Relaxed point defects in HoGaO3 (P63cm)

Each is one defect in a periodic cell, named by the atoms that it adds and removes. Nearby atoms may have rearranged, and its site needn't be the most stable one. Unless it was free, the lattice is the bulk crystal's, which may come from another functional.

O in place of one Ga atom (Ga17Ho18O55, charge -3), loosely relaxed in r2SCAN:
90
Lattice="9.0247 5.2104 0 0 10.4208 0 0 0 11.5968" pbc="T T T"
Ho 3.014 5.211 0.006
Ho 0.055 10.421 0.04
Ho 0.008 3.475 0.485
Ho 0.009 6.947 0.484
Ho 6.023 6.965 0.493
Ho 6.022 13.878 0.494
Ho 2.994 8.719 0.627
Ho 2.993 12.123 0.626
O 1.849 10.42 1.127
O 2.041 3.678 1.257
O 4.881 5.211 1.302
O 2.04 6.744 1.255
O 8.112 6.838 1.28
O 5.169 8.875 1.256
O 7.861 10.422 1.282
O 5.164 11.969 1.256
O 8.112 14.005 1.282
O 3.198 2.055 2.894
O 5.985 7.016 2.948
O 3.208 8.356 2.888
O 5.982 13.827 2.948
O 0.005 3.495 2.965
O 0.006 6.927 2.967
Ga 2.056 3.493 3.176
Ga 5.132 5.212 3.189
Ga 2.055 6.93 3.176
Ga 7.953 6.993 3.193
Ga 5.005 8.673 3.18
Ga 8.039 10.422 3.183
Ga 5 12.17 3.179
Ga 7.954 13.851 3.196
O 3.048 5.209 3.444
O 6.029 10.421 3.453
O 7.946 5.212 3.601
O 1.373 10.361 4.021
O 1.93 3.362 5.082
O 5.195 5.212 5.066
O 1.933 7.057 5.083
O 7.954 7.243 5.099
O 4.971 8.546 5.097
O 2.351 10.422 5.131
O 8.196 10.422 5.074
O 4.97 12.295 5.096
O 7.95 13.601 5.101
Ho 0.005 0.004 5.638
Ho 3.039 5.21 5.776
Ho 6.021 10.421 5.785
Ho 3.027 1.766 6.274
Ho 0.022 3.484 6.299
Ho 0.023 6.94 6.296
Ho 6.059 6.955 6.273
Ho 3.027 8.654 6.275
Ho 6.057 13.888 6.272
O 0.927 1.592 7.089
O 3.957 3.633 7.108
O 1.224 5.211 7.113
O 7.193 5.209 7.088
O 3.959 6.785 7.109
O 0.927 8.832 7.087
O 6.939 8.847 7.115
O 4.176 10.421 7.102
O 6.939 11.995 7.114
O 3.019 1.747 8.746
O 0.004 3.482 8.746
O 0.004 6.94 8.745
O 3.02 8.673 8.744
O 6.031 6.95 8.755
O 6.029 13.892 8.755
Ga 1.012 1.738 8.974
Ga 4.026 3.468 8.998
Ga 1.01 5.21 8.978
Ga 7.032 5.21 8.98
Ga 4.028 6.952 8.997
Ga 1.011 8.682 8.973
Ga 7.028 8.682 8.978
Ga 4.003 10.42 8.989
Ga 7.028 12.159 8.978
O 0.011 10.421 9.247
O 6.028 10.421 9.225
O 3.023 5.211 9.251
O 1.086 1.917 10.831
O 0.834 5.211 10.826
O 6.839 5.21 10.843
O 1.087 8.504 10.83
O 7.115 8.535 10.831
O 3.875 10.42 10.841
O 7.116 12.309 10.831
O 4.104 3.324 10.863
O 4.105 7.096 10.862
Ho 6.017 10.423 11.57

O in place of one Ga atom (Ga17Ho18O55, charge +2, atomic moments summing to 0.8 μB), loosely relaxed in r2SCAN:
90
Lattice="9.0247 5.2104 0 0 10.4208 0 0 0 11.5968" pbc="T T T"
Ho 3.028 5.233 0.014
Ho 6.024 10.422 0.003
Ho 3.005 8.688 0.342
Ho 3.046 1.782 0.428
Ho 9.011 8.663 0.44
Ho 6.011 6.946 0.511
Ho 9.012 12.157 0.487
Ho 6.026 13.895 0.477
O 1.837 10.455 1.125
O 2.088 3.62 1.299
O 4.839 5.213 1.331
O 8.102 6.819 1.267
O 7.862 10.385 1.28
O 5.125 11.998 1.287
O 8.105 14.015 1.282
O 2.139 6.925 1.394
O 4.994 8.821 1.371
O 3.157 2.114 2.863
O 6.029 3.486 2.968
O 6.056 6.955 2.969
O 9.016 8.679 2.965
O 8.97 12.11 2.956
O 2.873 9.027 3.103
Ga 1.924 3.534 3.228
Ga 5.018 5.204 3.191
Ga 1.84 6.777 3.221
Ga 8.035 6.916 3.185
Ga 5.26 8.7 3.204
Ga 8.037 10.398 3.191
Ga 5.095 12.222 3.163
Ga 7.988 13.927 3.188
O 2.935 5.195 3.46
O 8.738 5.204 3.511
O 2.329 10.168 3.523
O 6.087 10.438 3.451
O 2.272 10.274 4.894
O 5.151 5.207 5.042
O 1.933 7.123 5.034
O 4.903 8.546 5.018
O 4.892 12.259 5.031
O 1.911 3.297 5.093
O 7.931 7.142 5.088
O 8.21 10.403 5.082
O 7.926 13.676 5.076
Ho 2.999 5.192 5.811
Ho 8.946 5.196 5.755
Ho 6.026 10.419 5.815
Ho 3.034 1.791 6.339
Ho 6.031 6.939 6.263
Ho 9.017 8.67 6.31
Ho 9.01 12.15 6.298
Ho 6.02 13.881 6.26
Ho 3.046 8.592 6.377
O 0.949 1.526 7.063
O 3.935 3.613 7.094
O 1.185 5.21 7.112
O 7.173 5.193 7.057
O 3.942 6.764 7.101
O 6.912 8.825 7.108
O 0.953 8.852 7.062
O 4.13 10.404 7.066
O 6.913 12.007 7.102
O 3.028 1.75 8.767
O 0.008 3.448 8.783
O 6.014 3.48 8.765
O 6.023 6.928 8.752
O 3.026 8.661 8.804
O 9.021 12.165 8.751
Ga 1.002 1.71 8.959
Ga 4.025 3.484 8.992
Ga 1.012 5.21 8.988
Ga 7 5.204 8.968
Ga 4.045 6.918 8.992
Ga 0.987 8.682 8.96
Ga 7.011 8.671 8.984
Ga 4.017 10.423 8.966
Ga 7.014 12.161 8.985
O 3.03 5.211 9.25
O 8.99 5.199 9.222
O 5.998 10.421 9.236
O 1.101 1.84 10.839
O 1.058 8.536 10.838
O 3.856 10.443 10.847
O 4.098 3.372 10.87
O 0.875 5.225 10.871
O 6.81 5.22 10.856
O 4.11 7.075 10.867
O 7.071 8.538 10.86
O 7.102 12.283 10.858
Ho 8.94 5.204 11.571

O in place of one Ga atom (Ga17Ho18O55, charge -2, atomic moments summing to 0.9 μB), loosely relaxed in r2SCAN:
90
Lattice="9.0247 5.2104 0 0 10.4208 0 0 0 11.5968" pbc="T T T"
Ho 0.047 10.42 0.047
Ho 5.997 3.471 0.482
Ho 5.997 6.951 0.483
Ho 9.004 8.68 0.471
Ho 9.005 12.161 0.47
Ho 2.983 8.707 0.61
Ho 2.983 12.131 0.612
O 1.854 10.418 1.138
O 2.007 3.678 1.25
O 2.005 6.739 1.248
O 4.823 5.21 1.294
O 8.081 6.831 1.268
O 5.165 8.859 1.276
O 7.855 10.42 1.285
O 5.164 11.984 1.275
O 8.079 14.01 1.269
O 3.204 2.112 2.884
O 3.21 8.291 2.882
O 6.009 3.482 2.966
O 6.012 6.936 2.965
O 9.009 8.685 2.983
O 9.008 12.152 2.983
Ga 2.005 3.503 3.168
Ga 5.012 5.211 3.179
Ga 2.002 6.906 3.166
Ga 7.982 6.934 3.178
Ga 5.018 8.655 3.182
Ga 8.021 10.42 3.181
Ga 5.013 12.184 3.181
Ga 7.981 13.905 3.178
O 2.995 5.207 3.45
O 8.63 5.21 3.514
O 6.033 10.42 3.458
O 2.83 10.382 3.896
O 1.911 3.345 5.081
O 5.167 5.212 5.063
O 1.91 7.079 5.076
O 7.905 7.159 5.09
O 4.951 8.537 5.089
O 2.128 10.43 5.114
O 8.188 10.421 5.073
O 4.948 12.301 5.089
O 7.906 13.682 5.089
Ho 8.937 5.211 5.707
Ho 2.997 5.212 5.782
Ho 6.012 10.42 5.782
Ho 3.024 1.786 6.308
Ho 6.014 6.956 6.285
Ho 3.023 8.64 6.301
Ho 9.018 8.679 6.275
Ho 9.019 12.163 6.276
Ho 6.014 13.887 6.282
O 0.925 1.561 7.07
O 3.922 3.637 7.106
O 1.176 5.211 7.093
O 7.181 5.209 7.09
O 3.919 6.788 7.105
O 6.921 8.838 7.101
O 0.926 8.859 7.068
O 4.16 10.421 7.086
O 6.92 12.005 7.1
O 3.009 1.744 8.735
O 6.009 3.478 8.745
O 6.009 6.944 8.744
O 3.009 8.68 8.736
O 9.019 8.673 8.721
O 9.017 12.17 8.721
Ga 0.998 1.732 8.972
Ga 4.009 3.47 8.998
Ga 0.988 5.211 8.962
Ga 7.015 5.21 8.988
Ga 4.007 6.951 8.997
Ga 0.999 8.689 8.97
Ga 7.017 8.681 8.972
Ga 4.003 10.421 8.986
Ga 7.016 12.162 8.972
O 3 5.211 9.235
O 9.018 5.211 9.24
O 6.02 10.422 9.213
O 1.077 1.911 10.829
O 0.795 5.21 10.806
O 6.823 5.212 10.844
O 1.077 8.509 10.827
O 7.088 8.531 10.824
O 3.869 10.42 10.842
O 7.089 12.31 10.825
O 4.079 3.325 10.857
O 4.08 7.095 10.855
Ho 2.975 5.21 11.586
Ho 6.007 10.421 11.574

Ho in place of one O atom (Ga18Ho19O53, charge +1), loosely relaxed in r2SCAN:
90
Lattice="9.0247 5.2104 0 0 10.4208 0 0 0 11.5968" pbc="T T T"
Ho 0.043 3.478 0.003
Ho 0.023 10.38 0.024
Ho 5.962 3.475 0.436
Ho 3.024 8.688 0.444
Ho 6.026 7.012 0.548
Ho 0.052 6.959 0.57
Ho 3.021 12.099 0.565
O 4.896 5.284 1.168
O 2.171 6.812 1.246
O 5.062 8.877 1.233
O 5.156 11.955 1.208
O 8.024 14.042 1.246
O 1.847 10.369 1.261
O 1.723 3.53 1.628
O 8.217 7.094 1.612
O 8.086 10.177 1.626
O 4.7 3.465 2.832
O 5.772 7.069 2.938
O 0.252 7.168 2.928
O 3.017 8.678 2.971
O 3.099 11.935 2.963
Ga 2.851 3.473 3.147
Ga 7.556 6.011 3.148
Ga 5.099 5.277 3.18
Ga 2.091 7.001 3.196
Ga 4.905 8.684 3.201
Ho 8.912 8.677 3.18
Ga 2.082 10.349 3.209
Ga 7.551 11.347 3.161
Ga 5.08 12.077 3.18
Ga 7.997 13.887 3.205
O 3.118 5.407 3.461
O 0.241 10.215 3.489
O 5.759 10.304 3.5
O 1.755 3.379 4.714
O 8.063 7.189 4.716
O 8.238 10.274 4.717
O 5.202 5.192 5.126
O 1.951 7.11 5.122
O 4.905 8.503 5.148
O 2.244 10.404 5.138
O 4.959 12.304 5.125
O 7.934 13.756 5.141
Ho 3.039 5.258 5.781
Ho 0.066 10.393 5.777
Ho 5.993 10.388 5.782
Ho 6.009 6.935 6.25
Ho 0.03 6.973 6.25
Ho 0.03 3.469 6.344
Ho 3.026 8.677 6.322
Ho 3.062 12.118 6.264
Ho 6.03 13.888 6.333
O 0.921 1.64 7.061
O 3.877 3.622 7.089
O 1.157 5.164 7.058
O 7.243 5.252 7.096
O 3.96 6.774 7.105
O 0.907 8.824 7.098
O 7.027 8.818 7.053
O 4.211 10.434 7.11
O 6.984 11.954 7.097
O 0.056 6.94 8.727
O 6.037 6.981 8.72
O 3.013 12.142 8.731
O 3.011 8.687 8.777
O 6.021 13.89 8.799
O 0.039 3.474 8.912
Ga 6.999 8.678 8.946
Ga 1.06 1.689 8.961
Ga 3.995 3.465 8.981
Ga 7.055 5.245 8.98
Ga 1.053 5.262 8.955
Ga 4.049 6.961 8.972
Ga 1.011 8.676 8.986
Ga 4.015 10.423 8.983
Ga 7.07 12.127 8.983
O 3.018 5.23 9.226
O 0.055 10.428 9.235
O 6.028 10.386 9.22
O 0.887 5.295 10.847
O 4.135 7.096 10.826
O 7.075 8.528 10.83
O 3.865 10.461 10.843
O 1.157 1.806 10.854
O 3.988 3.321 10.878
O 6.913 5.287 10.852
O 1.043 8.535 10.867
O 7.173 12.231 10.858
Ho 3.072 5.291 11.583
Ho 5.996 10.408 11.577

Ho in place of one O atom (Ga18Ho19O53, charge +3), loosely relaxed in r2SCAN:
90
Lattice="9.0247 5.2104 0 0 10.4208 0 0 0 11.5968" pbc="T T T"
Ho 3.032 5.262 0.025
Ho 0.019 10.401 0.05
Ho 6.01 3.469 0.417
Ho 0.017 6.978 0.519
Ho 3.008 8.701 0.493
Ho 3.019 12.127 0.488
Ho 5.974 6.978 0.583
O 5.128 11.996 1.237
O 8.056 14.054 1.249
O 4.836 5.136 1.294
O 5.062 8.922 1.298
O 1.881 10.433 1.307
O 2.087 6.798 1.36
O 1.688 3.548 1.6
O 8.207 7.093 1.613
O 8.09 10.1 1.619
O 5.728 7.074 2.941
O 3.132 12.134 2.943
O 3.008 8.694 2.992
O 8.962 12.359 2.955
O 5.933 13.742 2.967
Ga 2.675 3.518 3.171
Ga 5.2 5.193 3.214
Ga 7.517 6.067 3.17
Ga 2.033 7.006 3.206
Ho 8.916 8.505 3.193
Ga 4.931 8.728 3.203
Ga 2.086 10.379 3.216
Ga 7.721 11.03 3.191
Ga 5.006 12.149 3.198
Ga 7.916 14.054 3.193
O 3.207 5.249 3.474
O 0.259 10.245 3.503
O 5.936 10.519 3.472
O 1.669 3.343 4.737
O 8.027 7.186 4.749
O 8.266 10.185 4.757
O 1.92 7.063 5.048
O 5.196 5.189 5.139
O 4.938 8.605 5.096
O 2.267 10.455 5.109
O 4.902 12.321 5.126
O 7.907 13.72 5.098
Ho 3.039 5.239 5.828
Ho 0.046 10.396 5.784
Ho 5.985 10.433 5.846
Ho 6.027 3.482 6.331
Ho 6.002 6.949 6.253
Ho 0.02 6.988 6.285
Ho 3.026 8.699 6.291
Ho 3.037 12.131 6.322
Ho 0 3.467 6.399
O 0.899 1.625 7.078
O 3.88 3.63 7.111
O 1.143 5.175 7.075
O 7.227 5.266 7.101
O 3.937 6.808 7.079
O 0.927 8.824 7.082
O 6.984 8.826 7.079
O 4.189 10.427 7.12
O 6.984 11.976 7.107
O 0.042 6.966 8.747
O 5.985 6.971 8.735
O 6.024 3.479 8.827
O 3.006 8.68 8.789
O 3.001 12.14 8.758
O -0.001 3.477 8.943
Ga 1.034 1.673 8.969
Ga 3.992 3.481 8.996
Ga 1.039 5.276 8.968
Ga 7.028 5.253 9.001
Ga 4.017 6.962 8.995
Ga 1.013 8.685 8.999
Ga 6.947 8.672 8.971
Ga 4.002 10.417 8.997
Ga 7.05 12.144 8.996
O 3.007 5.252 9.239
O 6.006 10.406 9.231
O 0.029 10.407 9.256
O 1.137 1.807 10.855
O 3.987 3.355 10.878
O 0.881 5.302 10.859
O 6.897 5.318 10.892
O 4.098 7.072 10.9
O 1.061 8.544 10.899
O 6.996 8.514 10.861
O 3.849 10.438 10.864
O 7.164 12.213 10.877
Ho 9.018 8.684 11.562
Ho 5.964 10.415 11.585

Ho in place of one O atom (Ga18Ho19O53, charge +5), loosely relaxed in r2SCAN:
90
Lattice="9.0247 5.2104 0 0 10.4208 0 0 0 11.5968" pbc="T T T"
Ho 3.013 5.249 0.021
Ho 0.03 10.397 0.021
Ho 5.98 10.406 0.019
Ho 6.016 3.474 0.351
Ho 5.976 6.943 0.494
Ho 0.016 6.983 0.494
Ho 3.007 8.684 0.512
Ho 3.031 12.125 0.494
O 4.826 5.123 1.287
O 5.184 12.039 1.287
O 8.039 14.1 1.287
O 2.085 6.793 1.363
O 5.108 8.83 1.363
O 1.832 10.429 1.364
O 1.709 3.581 1.611
O 8.262 7.147 1.609
O 8.076 10.111 1.609
O 5.917 6.829 2.928
O 3.159 12.129 2.927
O 8.971 12.301 2.927
O 6.016 3.473 2.992
O 3.007 8.682 3.006
Ga 2.701 3.477 3.18
Ga 5.043 5.161 3.201
Ga 7.677 6.342 3.18
Ga 2.03 6.992 3.205
Ga 4.96 8.683 3.205
Ho 9.023 8.684 3.189
Ga 2.033 10.375 3.205
Ga 7.669 11.021 3.18
Ga 5.041 12.208 3.201
Ga 7.964 13.892 3.201
O 3.157 5.24 3.484
O 5.914 10.534 3.485
O 8.976 15.485 3.484
O 1.698 3.351 4.748
O 8.067 7.273 4.749
O 8.281 10.217 4.748
O 1.904 7.052 5.042
O 4.972 8.545 5.041
O 2.146 10.455 5.041
O 5.243 5.208 5.094
O 4.899 12.359 5.094
O 7.905 13.697 5.094
Ho 3.037 5.235 5.851
Ho 0.007 10.383 5.851
Ho 5.98 10.433 5.85
Ho 6.016 3.474 6.341
Ho 5.991 6.948 6.301
Ho 0.013 6.969 6.301
Ho 3.008 8.684 6.258
Ho 3.02 12.135 6.302
Ho -0.001 3.473 6.419
O 0.899 1.623 7.079
O 3.878 3.615 7.104
O 1.152 5.177 7.079
O 7.207 5.256 7.104
O 3.928 6.822 7.076
O 0.935 8.818 7.076
O 6.972 8.832 7.078
O 4.16 10.412 7.076
O 6.963 11.972 7.104
O 6.017 3.476 8.848
O 0.032 6.97 8.752
O 5.982 6.966 8.751
O 3.009 8.686 8.79
O 3.012 12.121 8.752
O 0 3.475 8.947
Ga 1.045 1.671 8.972
Ga 3.983 3.471 8.997
Ga 7.029 5.24 8.997
Ga 1.038 5.28 8.972
Ga 4.006 6.966 9
Ga 1.02 8.681 9
Ga 6.941 8.683 8.972
Ga 3.999 10.409 8.999
Ga 7.038 12.137 8.997
O 3.01 5.249 9.239
O 0.031 10.403 9.24
O 5.984 10.407 9.239
O 1.155 1.796 10.862
O 3.976 3.338 10.884
O 0.875 5.311 10.862
O 6.916 5.308 10.884
O 4.09 7.076 10.908
O 6.994 8.523 10.862
O 1.074 8.551 10.909
O 3.859 10.426 10.908
O 7.155 12.198 10.884
Ho -0.001 3.473 11.544

Ho in place of one O atom (Ga18Ho19O53, charge -1), loosely relaxed in r2SCAN:
90
Lattice="9.0247 5.2104 0 0 10.4208 0 0 0 11.5968" pbc="T T T"
Ho 9.019 8.689 0.463
Ho 8.994 12.129 0.494
Ho 3.02 12.154 0.464
Ho 6.012 13.851 0.494
Ho 5.983 6.892 0.572
Ho 2.979 8.627 0.573
O 2.099 3.631 1.157
O 4.795 5.104 1.226
O 2.028 6.702 1.226
O 5.098 8.826 1.24
O 8.082 13.993 1.207
O 7.853 10.396 1.255
O 5.081 11.997 1.256
O 8.177 6.782 1.538
O 1.788 10.473 1.534
O 2.998 2.02 2.916
O 0.252 3.604 2.916
O 5.72 6.794 2.917
O 3.023 8.354 2.915
O 6.002 3.484 2.97
O 0.02 6.938 2.97
Ho 0.69 1.186 3.106
Ga 2.13 3.687 3.111
Ga 5.008 5.122 3.181
Ga 1.936 6.898 3.181
Ga 5.116 8.854 3.167
Ga 8.071 10.487 3.195
Ga 5.052 12.229 3.196
Ga 8.151 14.114 3.24
Ga 7.314 7.87 3.317
Ga 3.167 10.267 3.324
O 3.038 5.259 3.451
O 6.262 10.839 3.525
O 8.135 6.934 4.811
O 1.94 10.508 4.812
O 1.916 3.312 5.06
O 5.142 5.139 5.111
O 1.885 7.021 5.111
O 4.926 8.53 5.105
O 8.259 10.344 5.122
O 4.835 12.322 5.122
O 7.866 13.618 5.232
Ho 2.987 5.167 5.813
Ho 6.017 10.416 5.759
Ho 8.928 15.457 5.896
Ho 2.96 1.719 6.292
Ho 0.013 3.419 6.291
Ho 5.961 6.902 6.262
Ho 3 8.611 6.265
Ho 8.999 12.082 6.309
Ho 5.969 13.832 6.31
O 0.867 1.495 7.095
O 3.86 3.572 7.133
O 1.169 5.125 7.133
O 7.136 5.214 7.109
O 3.925 6.793 7.092
O 6.943 8.741 7.064
O 0.951 8.783 7.11
O 4.103 10.38 7.064
O 6.884 11.917 7.146
O 5.978 6.909 8.757
O 2.998 8.63 8.756
O 9.004 8.614 8.766
O 2.964 12.103 8.766
O 9.022 12.14 8.762
O 6.009 13.882 8.762
Ga 0.974 1.679 8.985
Ga 3.992 3.433 8.981
Ga 0.982 5.169 8.981
Ga 6.977 5.186 9.001
Ga 4.011 6.941 9.01
Ga 1.005 8.631 9.001
Ga 7.004 8.612 8.981
Ga 3.961 10.369 8.981
Ga 6.998 12.113 8.988
O 3.017 5.22 9.226
O 5.964 10.324 9.236
O 8.987 15.563 9.232
O 4.088 3.276 10.813
O 0.798 5.175 10.813
O 7.075 12.25 10.822
O 1.047 1.808 10.865
O 6.864 5.229 10.878
O 4.103 7.104 10.89
O 7.1 8.454 10.865
O 1.1 8.557 10.878
O 3.776 10.374 10.864
Ho 3.002 5.194 11.541
Ho 5.993 10.375 11.585
Ho 8.998 15.582 11.584

Ho in place of one O atom (Ga18Ho19O53, charge +2, atomic moments summing to 0.7 μB), relaxed in r2SCAN:
90
Lattice="9.0247 5.2104 0 0 10.4208 0 0 0 11.5968" pbc="T T T"
Ho 0.025 10.379 0.025
Ho 6.004 10.403 0.003
Ho 5.97 3.463 0.346
Ho 3.03 8.684 0.432
Ho 6.031 6.996 0.511
Ho 0.061 6.965 0.563
Ho 3.019 12.092 0.555
O 4.92 5.253 1.187
O 2.183 6.823 1.24
O 5.165 11.983 1.221
O 5.079 8.84 1.257
O 1.832 10.355 1.274
O 7.971 14.078 1.297
O 1.733 3.549 1.625
O 8.24 7.139 1.621
O 8.08 10.187 1.619
O 4.705 3.47 2.926
O 5.838 6.997 2.937
O 0.275 7.134 2.909
O 3.086 11.92 2.948
O 3.032 8.682 2.979
Ga 2.851 3.448 3.153
Ga 4.984 5.306 3.167
Ga 7.633 6.152 3.158
Ga 2.103 7.018 3.194
Ga 4.933 8.665 3.199
Ho 8.965 8.764 3.173
Ga 2.053 10.337 3.199
Ga 7.523 11.319 3.155
Ga 5.043 12.062 3.185
Ga 8.05 13.778 3.214
O 3.083 5.416 3.458
O 0.145 10.192 3.472
O 5.773 10.308 3.486
O 1.761 3.388 4.716
O 8.102 7.233 4.7
O 8.24 10.281 4.709
O 5.231 5.213 5.088
O 1.946 7.114 5.12
O 4.92 8.49 5.123
O 2.198 10.403 5.11
O 4.954 12.278 5.128
O 7.919 13.761 5.128
Ho 3.038 5.261 5.788
Ho 0.049 10.391 5.8
Ho 5.997 10.387 5.787
Ho 6.009 6.94 6.266
Ho 0.03 6.973 6.258
Ho 3.021 8.675 6.309
Ho 3.053 12.114 6.262
Ho 6.017 13.881 6.322
Ho 0.037 3.474 6.36
O 0.914 1.639 7.061
O 3.875 3.62 7.08
O 1.163 5.173 7.055
O 7.229 5.243 7.095
O 3.963 6.781 7.101
O 0.909 8.825 7.098
O 7.03 8.818 7.054
O 4.201 10.423 7.102
O 6.98 11.96 7.095
O 0.054 6.941 8.727
O 6.036 6.986 8.726
O 3.01 12.135 8.728
O 3.009 8.684 8.793
O 6.012 13.887 8.82
O 0.045 3.481 8.927
Ga 6.994 8.685 8.948
Ga 1.06 1.684 8.961
Ga 3.986 3.464 8.975
Ga 7.056 5.245 8.974
Ga 1.058 5.268 8.956
Ga 4.047 6.962 8.973
Ga 1.01 8.676 8.988
Ga 4.016 10.42 8.984
Ga 7.068 12.122 8.981
O 3.018 5.235 9.229
O 0.053 10.426 9.236
O 6.026 10.387 9.23
O 6.921 5.287 10.846
O 4.146 7.082 10.834
O 7.075 8.53 10.835
O 1.154 1.796 10.859
O 3.966 3.316 10.872
O 0.893 5.308 10.855
O 1.031 8.542 10.875
O 3.878 10.458 10.856
O 7.184 12.221 10.862
Ho 0.047 3.482 11.588
Ho 3.068 5.284 11.591

Ho in place of one O atom (Ga18Ho19O53, charge +4, atomic moments summing to 0.8 μB), loosely relaxed in r2SCAN:
90
Lattice="9.0247 5.2104 0 0 10.4208 0 0 0 11.5968" pbc="T T T"
Ho 3.023 5.257 0.022
Ho 0.027 10.4 0.036
Ho 5.971 10.416 0.002
Ho 6.015 3.476 0.386
Ho 0.017 6.978 0.505
Ho 5.973 6.97 0.538
Ho 3.007 8.696 0.499
Ho 3.029 12.127 0.492
O 4.837 5.136 1.293
O 5.08 8.889 1.327
O 1.864 10.433 1.331
O 5.159 12.023 1.267
O 8.051 14.077 1.272
O 2.086 6.795 1.359
O 1.687 3.548 1.611
O 8.215 7.104 1.618
O 8.089 10.093 1.616
O 5.793 6.986 2.938
O 3.147 12.127 2.937
O 8.969 12.327 2.944
O 3.006 8.683 2.998
O 5.977 13.827 2.982
Ga 2.679 3.491 3.179
Ga 5.109 5.192 3.206
Ga 7.573 6.166 3.175
Ga 2.03 6.994 3.205
Ho 8.956 8.562 3.192
Ga 4.945 8.705 3.202
Ga 2.06 10.374 3.21
Ga 7.703 11.012 3.186
Ga 5.03 12.184 3.2
Ga 7.959 13.974 3.197
O 3.175 5.241 3.476
O 0.15 10.254 3.491
O 5.93 10.527 3.478
O 1.68 3.337 4.746
O 8.038 7.202 4.742
O 8.275 10.184 4.751
O 1.913 7.058 5.046
O 5.215 5.203 5.113
O 4.951 8.585 5.07
O 2.217 10.454 5.078
O 4.903 12.343 5.107
O 7.908 13.717 5.093
Ho 3.035 5.237 5.841
Ho 0.034 10.39 5.818
Ho 5.979 10.435 5.849
Ho 6.022 3.482 6.334
Ho 0.018 6.978 6.294
Ho 5.995 6.953 6.274
Ho 3.019 8.694 6.275
Ho 3.03 12.134 6.311
Ho 9.024 8.678 6.407
O 0.901 1.624 7.08
O 3.882 3.624 7.107
O 1.145 5.174 7.076
O 7.218 5.265 7.1
O 3.933 6.813 7.078
O 0.93 8.819 7.082
O 6.979 8.831 7.077
O 4.176 10.423 7.101
O 6.975 11.979 7.103
O 0.036 6.965 8.75
O 5.985 6.973 8.741
O 6.023 3.483 8.837
O 3.008 8.684 8.789
O 3.007 12.135 8.756
O -0.001 3.475 8.946
Ga 1.041 1.674 8.972
Ga 3.989 3.478 8.997
Ga 1.037 5.276 8.97
Ga 7.03 5.254 8.999
Ga 4.012 6.965 8.996
Ga 1.016 8.684 9
Ga 6.945 8.681 8.97
Ga 4.001 10.416 8.997
Ga 7.044 12.144 8.996
O 3.007 5.251 9.239
O 5.998 10.41 9.234
O 0.03 10.408 9.25
O 1.147 1.803 10.86
O 3.984 3.35 10.882
O 0.879 5.304 10.862
O 6.907 5.318 10.89
O 4.092 7.073 10.901
O 1.064 8.547 10.903
O 6.994 8.523 10.861
O 3.857 10.436 10.883
O 7.16 12.21 10.881
Ho 9.02 8.684 11.552

Ga in place of one O atom (Ga19Ho18O53, charge +1), loosely relaxed in r2SCAN:
90
Lattice="9.0247 5.2104 0 0 10.4208 0 0 0 11.5968" pbc="T T T"
Ho 3.004 5.209 0.04
Ho 6.028 6.963 0.447
Ho 5.984 3.477 0.472
Ho 0.011 6.93 0.466
Ho 2.999 8.707 0.465
Ho 9.007 8.667 0.462
Ho 2.983 12.135 0.478
O 8.145 6.75 1.086
O 1.679 10.456 1.132
O 5.111 8.852 1.245
O 2.069 3.577 1.333
O 4.879 5.214 1.317
O 2.067 6.837 1.319
O 7.849 10.41 1.269
O 5.077 12.005 1.274
O 8.211 14.219 1.507
Ga 0.107 10.428 2.543
O 5.966 7.014 2.944
O 3.143 8.639 2.945
O 5.957 13.787 2.949
O 8.946 8.65 2.964
O 3.018 12.039 2.98
O 8.964 12.047 2.95
Ga 1.972 3.412 3.198
Ga 5.006 5.228 3.186
Ga 2.025 6.944 3.191
Ga 5.051 8.692 3.171
Ga 8.005 10.339 3.171
Ga 4.954 12.097 3.175
Ga 7.854 7.011 3.323
Ga 7.794 13.492 3.256
O 3.001 5.198 3.426
Ga 2.228 10.245 3.424
O 6.016 10.411 3.432
O 5.198 5.225 5.033
O 1.931 7.119 5.04
O 7.976 13.82 5.029
O 1.926 3.319 5.051
O 4.944 8.559 5.083
O 8.179 10.429 5.058
O 4.943 12.295 5.061
O 7.923 7.14 5.202
O 2.251 10.428 5.266
Ho 3.015 5.219 5.777
Ho 6.022 10.428 5.811
Ho 0.028 0.04 5.854
Ho 3.055 1.763 6.335
Ho 6.005 3.483 6.288
Ho 0.016 6.941 6.29
Ho 6.007 6.971 6.324
Ho 9.023 8.726 6.308
Ho 3.046 8.675 6.361
O 0.946 1.643 7.083
O 3.946 3.669 7.098
O 1.202 5.246 7.093
O 7.18 5.201 7.075
O 3.92 6.769 7.121
O 0.913 8.815 7.084
O 6.927 8.86 7.127
O 4.222 10.426 7.142
O 6.957 12.047 7.083
O 3.041 1.772 8.758
O 0.009 3.526 8.752
O 6.002 3.465 8.755
O 6.007 6.951 8.773
O 3.008 8.679 8.777
O 9.022 12.145 8.761
Ga 1.038 1.814 8.931
Ga 6.968 5.208 8.941
Ga 4.017 3.488 8.997
Ga 1.01 5.224 8.991
Ga 4.005 6.937 9.002
Ga 1.011 8.651 8.952
Ga 7.021 8.712 8.984
Ga 4.021 10.439 8.998
Ga 7.028 12.181 8.986
O 0 0.026 9.104
O 3.003 5.2 9.276
O 6.036 10.479 9.265
O 1.11 1.93 10.772
O 6.822 5.165 10.808
O 1.048 8.523 10.819
O 7.094 8.562 10.833
O 4.099 3.347 10.888
O 0.85 5.237 10.882
O 4.066 7.082 10.876
O 3.835 10.425 10.851
O 7.135 12.371 10.884
Ho 9.018 5.261 11.305
Ho 6.019 10.438 11.594
